Relaxed surfaces of Sr2PtAu (Fm-3m)

Miller indices refer to the conventional cell with roughly a = 7.7 Å. A slab's termination, or an adsorbate's site, needn't be the most stable one. Unless it was free, the lattice is the bulk crystal's, which may come from another functional.

A (110) slab (6 Au, 6 Pt and 12 Sr atoms), relaxed in r2SCAN+rVV10:
24
Lattice="5.2345 0 0 0 7.4027 0 0 0 28.4862" pbc="T T F"
Sr 2.617 1.82 7.606
Sr 2.617 5.583 7.606
Au 0 3.701 7.847
Pt 0 0 8.025
Pt 2.617 3.701 10.099
Au 2.617 0 10.164
Sr 0 1.861 10.374
Sr 0 5.542 10.374
Sr 2.617 1.851 12.88
Sr 2.617 5.552 12.88
Pt 0 0 13.037
Au 0 3.701 13.046
Au 2.617 0 15.44
Pt 2.617 3.701 15.449
Sr 0 1.85 15.607
Sr 0 5.552 15.607
Sr 2.617 1.841 18.112
Sr 2.617 5.562 18.112
Au 0 3.701 18.323
Pt 0 0 18.387
Pt 2.617 3.701 20.461
Au 2.617 0 20.639
Sr 0 1.882 20.88
Sr 0 5.521 20.88

A (331) slab (14 Au, 14 Pt and 28 Sr atoms), relaxed in r2SCAN+rVV10:
56
Lattice="10.469 0 0 2.6172 11.4083 0 0 0 27.2881" pbc="T T F"
Au 5.232 3.047 7.765
Sr 8.117 2.2 8.157
Sr 2.333 2.266 8.163
Pt 5.336 0.334 8.745
Sr 5.291 9.812 8.739
Sr 10.447 9.748 8.775
Pt 10.49 0.274 8.905
Sr 5.212 5.791 9.435
Au 7.806 7.811 9.453
Au 2.677 7.894 9.45
Sr 10.484 5.887 9.626
Pt 2.567 4.185 10.526
Pt 7.878 4.186 10.495
Sr 5.225 2.415 10.793
Au 7.847 0.615 10.91
Au 2.583 0.655 10.917
Sr 10.446 2.419 10.978
Sr 7.843 10.217 11.433
Pt 5.239 8.301 11.491
Sr 2.625 10.187 11.517
Pt 10.465 8.347 11.634
Sr 7.835 6.645 12.326
Sr 2.634 6.671 12.334
Au 5.229 4.921 12.598
Au 10.475 4.94 12.739
Sr 7.828 3.047 13.379
Sr 2.631 3.057 13.391
Pt 5.226 1.201 13.578
Pt 10.477 1.201 13.71
Sr 5.221 10.753 13.897
Sr 10.493 10.763 13.909
Au 7.845 8.87 14.549
Au 2.622 8.889 14.69
Sr 5.218 7.139 14.954
Sr 10.486 7.165 14.962
Pt 7.856 5.463 15.654
Sr 5.226 3.623 15.771
Pt 2.613 5.509 15.797
Sr 10.478 3.593 15.855
Sr 7.875 11.391 16.31
Au 2.652 1.747 16.372
Au 7.856 1.786 16.378
Sr 2.626 11.395 16.495
Pt 5.285 9.625 16.762
Pt 10.442 9.624 16.793
Sr 7.837 7.924 17.662
Au 5.175 5.916 17.838
Au 10.514 5.999 17.835
Sr 2.64 8.019 17.853
Pt 5.213 2.128 18.384
Pt 10.368 2.068 18.543
Sr 2.561 3.998 18.549
Sr 7.874 4.062 18.513
Sr 2.901 0.136 19.125
Sr 7.587 0.201 19.131
Au 2.62 10.763 19.523

A (111) slab (4 Au, 4 Pt and 8 Sr atoms), relaxed in r2SCAN+rVV10 with the first 8 atoms held:
16
Lattice="5.2345 0 0 -2.6172 4.5332 0 0 0 31.4273" pbc="T T F"
Au 2.617 1.511 11.974
Sr 0 0 13.042
Pt 0 3.022 14.111
Sr 2.617 1.511 15.179
Au 0 0 16.248
Sr 0 3.022 17.316
Pt 2.617 1.511 18.385
Sr 0 0 19.453
Au 0 3.022 7.899
Sr 2.617 1.511 8.615
Pt 0 0 9.983
Sr 0 3.022 10.938
Au 0 3.022 20.619
Sr 2.617 1.511 21.558
Pt 0 0 22.56
Sr 0 3.022 23.81

A (211) slab (7 Au, 7 Pt and 14 Sr atoms), relaxed in r2SCAN+rVV10:
28
Lattice="5.2345 0 0 0 12.8218 0 0 0 24.4664" pbc="T T F"
Sr 0 2.696 7.576
Sr 0 9.296 7.634
Au 0 6.061 7.781
Pt 0 12.461 8.111
Sr 2.617 5.469 9.137
Sr 2.617 11.859 9.157
Au 2.617 2.295 9.275
Pt 2.617 8.651 9.339
Pt 0 4.214 10.459
Au 0 10.631 10.506
Sr 0 1.086 10.834
Sr 0 7.477 10.783
Pt 2.617 0 12.233
Sr 2.617 3.206 12.234
Au 2.617 6.411 12.233
Sr 2.617 9.616 12.233
Sr 0 11.736 13.632
Sr 0 5.344 13.683
Au 0 2.191 13.96
Pt 0 8.608 14.008
Pt 2.617 4.171 15.127
Au 2.617 10.527 15.192
Sr 2.617 0.962 15.31
Sr 2.617 7.353 15.329
Pt 0 0.361 16.355
Au 0 6.761 16.685
Sr 0 3.526 16.832
Sr 0 10.126 16.89
